Relaxed crystal structures

Y3MnNi8 (R3m), relaxed in r2SCAN:
{"group": "R3m", "cell": {"a": 4.951, "c": 24.34}, "sites": [["Y", "3a", 0, 0, 0], ["Y", "3a", 0, 0, 0.1284], ["Y", "3a", 0, 0, 0.5129], ["Mn", "3a", 0, 0, 0.6346], ["Ni", "3a", 0, 0, 0.3171], ["Ni", "3a", 0, 0, 0.8175], ["Ni", "9b", 0.1681, 0.8319, 0.3993], ["Ni", "9b", 0.168, 0.832, 0.9025]]}

Y4Ni4Ga (C2/m), relaxed in r2SCAN:
{"group": "C2/m", "cell": {"a": 9.898, "b": 4.023, "c": 9.144, "beta": 108.34}, "sites": [["Y", "4i", 0.1076, 0, 0.3815], ["Y", "4i", 0.2392, 0, 0.8405], ["Ni", "4i", 0.4029, 0, 0.3784], ["Ni", "4i", 0.4633, 0, 0.1349], ["Ga", "2a", 0, 0, 0]]}

YFeGa (Imma), relaxed in r2SCAN:
{"group": "Imma", "cell": {"a": 5.288, "b": 5.488, "c": 7.5}, "sites": [["Y", "4e", 0, 0.25, 0.6211], ["Fe", "4c", 0.25, 0.25, 0.25], ["Ga", "4a", 0, 0, 0]]}
